Relaxed crystal structures

CuN3 (I41/amd), relaxed in r2SCAN+rVV10:
{"group": "I4_1/amd", "origin": 2, "cell": {"a": 7.915, "c": 5.811}, "sites": [["Cu", "8c", 0, 0, 0], ["N", "8d", 0, 0, 0.5], ["N", "16h", 0, 0.0653, 0.6824]]}

KNO (Imm2), relaxed in r2SCAN+rVV10:
{"group": "Imm2", "cell": {"a": 5.413, "b": 5.237, "c": 15.911}, "sites": [["O", "2a", 0, 0, 0], ["K", "2b", 0, 0.5, -0.0178], ["K", "2b", 0, 0.5, 0.4996], ["K", "2a", 0, 0, 0.1565], ["K", "2a", 0, 0, 0.8347], ["N", "2a", 0, 0, 0.6223], ["O", "2a", 0, 0, 0.5433], ["O", "4d", 0, 0.2082, 0.6616], ["N", "2a", 0, 0, 0.3377], ["N", "4c", 0.2177, 0, 0.336]]}

Cs4Pt(N3)2 (I-42d), relaxed in r2SCAN+rVV10:
{"group": "I-42d", "cell": {"a": 10.814, "c": 9.954}, "sites": [["Pt", "4a", 0, 0, 0], ["Cs", "16e", 0.0413, 0.8073, 0.3036], ["N", "8d", 0.6134, 0.25, 0.125], ["N", "8d", 0.5043, 0.25, 0.125], ["N", "8d", 0.7222, 0.25, 0.125]]}

Cs6O(NO3)(N3)3 (R-3c), relaxed in r2SCAN+rVV10:
{"group": "R-3c", "cell": {"a": 13.137, "c": 18.071}, "sites": [["O", "6b", 0, 0, 0], ["Cs", "36f", 0.1847, 0.031, 0.1043], ["N", "6a", 0, 0, 0.25], ["O", "18e", 0.9043, 0, 0.25], ["N", "18e", 0.3929, 0, 0.25], ["N", "36f", 0.4087, 0.0304, 0.1876]]}

Cs4ON10 (C2), relaxed in r2SCAN+rVV10:
{"group": "C2", "cell": {"a": 17.361, "b": 17.59, "c": 8.419, "beta": 92.34}, "sites": [["O", "2a", 0, -0.0447, 0], ["Cs", "4c", 0.1132, 0.0522, 0.2639], ["Cs", "4c", 0.1056, 1.0203, 0.8098], ["Cs", "4c", 0.1236, 0.2884, 0.3039], ["Cs", "4c", 0.1425, 0.3061, 0.7942], ["Cs", "4c", 0.1406, 0.5477, 0.2452], ["Cs", "4c", 0.1157, 0.5433, 0.7555], ["Cs", "4c", 0.1023, 0.8377, 0.1826], ["Cs", "4c", 0.1197, 0.7741, 0.7027], ["N", "2a", 0, 0.4146, 0], ["N", "4c", 0.0666, 0.4144, 0.0321], ["N", "2a", 0, 0.6615, 0], ["N", "2a", 0, 0.5945, 0], ["N", "2a", 0, 0.7281, 0], ["N", "2b", 0, 0.1781, 0.5], ["N", "4c", 0.0307, 0.1785, 0.6276], ["N", "2b", 0, 0.4287, 0.5], ["O", "2b", 0, 0.5, 0.5], ["O", "4c", 0.0112, 0.3933, 0.628], ["N", "2b", 0, 0.6723, 0.5], ["N", "4c", 0.0414, 0.6734, 0.3924], ["N", "2b", 0, 0.9268, 0.5], ["N", "2b", 0, 0.8599, 0.5], ["N", "2b", 0, 0.9936, 0.5], ["N", "4c", 0.2412, 0.1728, 1.0186], ["N", "4c", 0.1736, 0.172, 1.03], ["N", "4c", 0.3084, 0.174, 0.0064], ["N", "4c", 0.2547, 0.4164, 1.0205], ["N", "4c", 0.2539, 0.3645, 1.1087], ["N", "4c", 0.2566, 0.4678, 0.931], ["N", "4c", 0.2604, 0.1846, 0.5133], ["N", "4c", 0.2599, 0.1258, 0.446], ["N", "4c", 0.2617, 0.2442, 0.5769], ["N", "4c", 0.2517, 0.4248, 0.503], ["N", "4c", 0.1841, 0.4225, 0.513], ["N", "4c", 0.3189, 0.4272, 0.4926]]}

Cs8CrO5(N3)3F (P1), relaxed in r2SCAN+rVV10:
{"group": "P1", "cell": {"a": 8.208, "b": 8.212, "c": 8.952, "alpha": 99.76, "beta": 110.13, "gamma": 84.03}, "sites": [["O", "1a", 0, 0, 0], ["F", "1a", 0.5009, 0.5069, 0.0189], ["Cs", "1a", 0.2117, 0.3038, 1.0101], ["Cs", "1a", 0.7987, 0.7602, 0.037], ["Cs", "1a", 0.7285, 0.2313, -0.0122], ["Cs", "1a", 0.2919, 0.7995, 1.0087], ["Cs", "1a", 0.1388, 0.0689, 0.3409], ["Cs", "1a", 0.909, 0.9665, 0.671], ["Cs", "1a", 0.6439, 0.5598, 0.3705], ["Cs", "1a", 0.3792, 0.4658, 0.6525], ["Cr", "1a", 0.5805, 0.1099, 0.3102], ["O", "1a", 0.5225, 0.0666, 0.1134], ["O", "1a", 0.7802, 0.1704, 0.381], ["O", "1a", 0.4464, 0.26, 0.3543], ["O", "1a", 0.5675, 0.9427, 0.3819], ["N", "1a", 0.1101, 0.5604, 0.2926], ["N", "1a", 0.2129, 0.6558, 0.3032], ["N", "1a", 0.0071, 0.4644, 0.2799], ["N", "1a", 0.4114, -0.0345, 0.7276], ["N", "1a", 0.3213, 0.0875, 0.7252], ["N", "1a", 0.5012, 0.8438, 0.7312], ["N", "1a", 0.9112, 0.5053, 0.7287], ["N", "1a", 1.0175, 0.5738, 0.7054], ["N", "1a", 0.8046, 0.4375, 0.7523]]}

Cs4K4CrO5(N3)3F (P1), relaxed in r2SCAN+rVV10:
{"group": "P1", "cell": {"a": 7.536, "b": 7.932, "c": 9.13, "alpha": 102.59, "beta": 111.7, "gamma": 82.96}, "sites": [["O", "1a", 0, 0, 0], ["F", "1a", 0.5414, 0.529, 0.0145], ["K", "1a", 0.2131, 0.2448, 0.0037], ["K", "1a", 0.7784, 0.7495, -0.0125], ["K", "1a", 0.7368, 0.237, 1.0185], ["K", "1a", 0.2861, 0.7735, 0.0118], ["Cs", "1a", 0.1233, 0.0186, 0.3291], ["Cs", "1a", 0.8942, 0.9577, 0.6774], ["Cs", "1a", 0.6315, 0.5537, 0.3706], ["Cs", "1a", 0.3674, 0.4268, 0.646], ["Cr", "1a", 0.5735, 0.0898, 0.2979], ["O", "1a", 0.5534, 0.0266, 0.1079], ["O", "1a", 0.7833, 0.1669, 0.4054], ["O", "1a", 0.4091, 0.2436, 0.3115], ["O", "1a", 0.5416, 0.9252, 0.3662], ["N", "1a", 0.0815, 0.5245, 0.2431], ["N", "1a", 0.1514, 0.5966, 0.179], ["N", "1a", 1.0119, 0.4517, 0.306], ["N", "1a", 0.4154, 0.9426, 0.7196], ["N", "1a", 0.3467, 0.0827, 0.7438], ["N", "1a", 0.4831, 0.8025, 0.6943], ["N", "1a", 0.9168, 0.4712, 0.763], ["N", "1a", 0.0014, 0.5654, 0.732], ["N", "1a", 0.832, 0.3792, 0.7962]]}

Cs8O(N3)3(SeO4)F (P1), relaxed in r2SCAN+rVV10:
{"group": "P1", "cell": {"a": 8.259, "b": 8.259, "c": 8.936, "alpha": 100.39, "beta": 110, "gamma": 83.82}, "sites": [["O", "1a", 0, 0, 0], ["F", "1a", 0.5001, 0.5024, 0.0238], ["Cs", "1a", 0.2092, 0.3034, 0.011], ["Cs", "1a", 0.7963, 0.7653, 0.0419], ["Cs", "1a", 0.7208, 0.2262, 0.9712], ["Cs", "1a", 0.2922, 0.7959, 0.0213], ["Cs", "1a", 0.1293, 0.0783, 0.3408], ["Cs", "1a", 0.9307, 0.9519, 0.6737], ["Cs", "1a", 0.6455, 0.5605, 0.3728], ["Cs", "1a", 0.3814, 0.4683, 0.6569], ["Se", "1a", 0.5868, 0.1087, 0.3209], ["O", "1a", 0.5299, 0.065, 0.1225], ["O", "1a", 0.7845, 0.1735, 0.3932], ["O", "1a", 0.4512, 0.257, 0.3658], ["O", "1a", 0.5745, 0.9412, 0.3918], ["N", "1a", 0.1041, 0.5623, 0.2937], ["N", "1a", 0.2079, 0.6581, 0.3115], ["N", "1a", 0.0001, 0.466, 0.2735], ["N", "1a", 0.4055, 0.966, 0.7321], ["N", "1a", 0.3206, 0.0908, 0.7257], ["N", "1a", 0.4905, 0.8422, 0.7399], ["N", "1a", 0.9135, 0.5086, 0.7329], ["N", "1a", 0.0245, 0.5658, 0.7075], ["N", "1a", 0.8025, 0.452, 0.7585]]}

Cs10CrO5(N3)5F (P1), relaxed in r2SCAN+rVV10:
{"group": "P1", "cell": {"a": 11.538, "b": 9.712, "c": 7.717, "alpha": 87.99, "beta": 84.22, "gamma": 120.81}, "sites": [["O", "1a", 0, 0, 0], ["F", "1a", -0.012, -0.0252, 0.4979], ["Cs", "1a", 0.204, 0.0105, 0.2355], ["Cs", "1a", 1.0122, 0.2312, 0.2157], ["Cs", "1a", 0.8059, 0.7636, 0.2501], ["Cs", "1a", 0.7955, -0.0287, 0.7744], ["Cs", "1a", 0.0092, 0.7595, 0.7844], ["Cs", "1a", 0.202, 0.2131, 0.7156], ["Cs", "1a", 0.3714, 0.653, 0.0101], ["Cs", "1a", 0.373, 0.7237, 0.5117], ["Cs", "1a", 0.6593, 0.2626, 0.0551], ["Cs", "1a", 0.6709, 0.3334, 0.5596], ["Cr", "1a", 0.3786, 1.0037, 0.8089], ["O", "1a", 0.2593, 0.8537, 0.9457], ["O", "1a", 0.3237, 0.9951, 0.6185], ["O", "1a", 0.4149, 0.1745, 0.8867], ["O", "1a", 0.5151, 0.9886, 0.7885], ["N", "1a", 0.0138, 0.4151, 0.7834], ["N", "1a", 0.8994, 0.3525, 0.7583], ["N", "1a", 0.1278, 0.4785, 0.809], ["N", "1a", 0.604, 0.5762, 0.7747], ["N", "1a", 0.6838, 0.5748, 0.8578], ["N", "1a", 0.526, 0.5795, 0.6898], ["N", "1a", 0.6601, -0.017, 0.2871], ["N", "1a", 0.7055, 0.0626, 0.4018], ["N", "1a", 0.6135, -0.0966, 0.172], ["N", "1a", 0.0202, 0.575, 0.2702], ["N", "1a", 0.1244, 0.6275, 0.3256], ["N", "1a", -0.0849, 0.5201, 0.2147], ["N", "1a", 0.4119, 0.3925, 0.3077], ["N", "1a", 0.3141, 0.4034, 0.3153], ["N", "1a", 0.5075, 0.379, 0.3007]]}

Cs8CrO5(N3)3F (P1), relaxed in r2SCAN+rVV10:
{"group": "P1", "cell": {"a": 7.908, "b": 7.816, "c": 9.384, "alpha": 104.24, "beta": 102.53, "gamma": 86.26}, "sites": [["O", "1a", 0, 0, 0], ["F", "1a", 0.4862, 0.5149, 0.0165], ["Cs", "1a", 0.2902, 0.1921, 0.0067], ["Cs", "1a", 0.6825, 0.8229, -0.0038], ["Cs", "1a", 0.8041, 0.3103, 1.0009], ["Cs", "1a", 0.1593, 0.6916, 0.0216], ["Cs", "1a", 0.0567, 0.0885, 0.3393], ["Cs", "1a", 0.9367, 0.9026, 0.6822], ["Cs", "1a", 0.5764, 0.6078, 0.352], ["Cs", "1a", 0.3901, 0.4324, 0.6791], ["Cr", "1a", 0.5532, 0.1072, 0.3292], ["O", "1a", 0.4449, 0.9305, 0.2248], ["O", "1a", 0.671, 0.1732, 0.228], ["O", "1a", 0.4129, 0.2664, 0.3744], ["O", "1a", 0.6784, 0.0582, 0.4759], ["N", "1a", -0.0072, 0.5926, 0.356], ["N", "1a", -0.048, 0.6749, 0.263], ["N", "1a", 0.028, 0.5117, 0.4485], ["N", "1a", 0.4356, 0.946, 0.6885], ["N", "1a", 0.5259, 0.0624, 0.7643], ["N", "1a", 0.345, 0.8287, 0.6147], ["N", "1a", 0.9094, 0.4252, 0.7196], ["N", "1a", 0.0259, 0.3242, 0.7318], ["N", "1a", 0.794, 0.528, 0.713]]}

Cs8CrO5(N3)3F (P1), relaxed in r2SCAN+rVV10:
{"group": "P1", "cell": {"a": 7.927, "b": 8.01, "c": 9.123, "alpha": 101.65, "beta": 103.14, "gamma": 90.38}, "sites": [["O", "1a", 0, 0, 0], ["F", "1a", 0.4921, 0.5237, 0.0091], ["Cs", "1a", 0.2944, 0.2233, 0.0406], ["Cs", "1a", 0.6756, 0.8338, -0.0174], ["Cs", "1a", 0.798, 0.305, 0.9906], ["Cs", "1a", 0.1637, 0.6993, 0.0226], ["Cs", "1a", 0.0721, 0.0825, 0.3323], ["Cs", "1a", 0.9886, 0.9194, 0.6879], ["Cs", "1a", 0.5749, 0.6093, 0.3548], ["Cs", "1a", 0.3886, 0.443, 0.6735], ["Cr", "1a", 0.578, 0.0866, 0.3379], ["O", "1a", 0.4491, 0.9272, 0.223], ["O", "1a", 0.6918, 0.1672, 0.2352], ["O", "1a", 0.4575, 0.235, 0.405], ["O", "1a", 0.7071, 0.0141, 0.4742], ["N", "1a", 0.0408, 0.5813, 0.2965], ["N", "1a", -0.0622, 0.6863, 0.2846], ["N", "1a", 0.1438, 0.4761, 0.303], ["N", "1a", 0.4175, 0.9494, 0.6824], ["N", "1a", 0.4634, 0.0848, 0.7614], ["N", "1a", 0.3701, 0.8131, 0.6063], ["N", "1a", 0.9151, 0.4437, 0.7131], ["N", "1a", 0.0226, 0.3432, 0.7257], ["N", "1a", 0.8089, 0.5461, 0.7064]]}

Cs8CrO5(N3)3F (P1), relaxed in r2SCAN+rVV10:
{"group": "P1", "cell": {"a": 7.905, "b": 7.913, "c": 9.558, "alpha": 108.08, "beta": 96.75, "gamma": 90.06}, "sites": [["O", "1a", 0, 0, 0], ["F", "1a", 0.5019, 0.5054, 0.0327], ["Cs", "1a", 0.3046, 0.1872, 0.0223], ["Cs", "1a", 0.6998, 0.8128, 1.0116], ["Cs", "1a", 0.8198, 0.301, 1.0044], ["Cs", "1a", 0.1805, 0.6976, 0.0009], ["Cs", "1a", 0.0406, 0.1332, 0.334], ["Cs", "1a", -0.0607, 0.8939, 0.6792], ["Cs", "1a", 0.5307, 0.6346, 0.3554], ["Cs", "1a", 0.4675, 0.3645, 0.7087], ["Cr", "1a", 0.5479, 0.1247, 0.3369], ["O", "1a", 0.4364, 0.9422, 0.2355], ["O", "1a", 0.6712, 0.1875, 0.2327], ["O", "1a", 0.4143, 0.2827, 0.3955], ["O", "1a", 0.6634, 1.0886, 0.4771], ["N", "1a", 0.0251, 0.6144, 0.2796], ["N", "1a", 0.919, 0.7213, 0.2962], ["N", "1a", 0.1297, 0.5064, 0.2591], ["N", "1a", 0.4471, 0.8788, 0.7389], ["N", "1a", 0.5517, -0.0058, 0.7642], ["N", "1a", 0.3432, 0.7634, 0.7168], ["N", "1a", 0.9593, 0.4035, 0.7232], ["N", "1a", 0.0659, 0.2998, 0.7256], ["N", "1a", 0.8541, 0.5093, 0.7258]]}

Cs8CrO5(N3)3F (C2), relaxed in r2SCAN:
{"group": "C2", "cell": {"a": 7.987, "b": 18.901, "c": 8.007, "beta": 91.34}, "sites": [["Cs", "2a", 0, 0, 0], ["Cs", "2a", 0, 0.3158, 0], ["Cs", "2b", 0, 0.497, 0.5], ["Cs", "2b", 0, 0.8093, 0.5], ["Cs", "4c", 0.1831, 0.6548, 0.8033], ["Cs", "4c", 0.1991, 0.1496, 0.6809], ["Cr", "2a", 0, 0.8102, 0], ["O", "2b", 0, 0.646, 0.5], ["O", "4c", 0.1165, 0.8599, 0.8825], ["O", "4c", 0.1221, 0.7598, 0.1197], ["N", "2a", 0, 0.5228, 0], ["N", "2b", 0, 0.0161, 0.5], ["N", "2b", 0, 0.2807, 0.5], ["N", "4c", 0.0991, 0.2797, 0.3932], ["N", "4c", 0.1038, 0.0173, 0.3978], ["N", "4c", 0.1037, 0.5237, 0.1071], ["F", "2a", 0, 0.1583, 0]]}
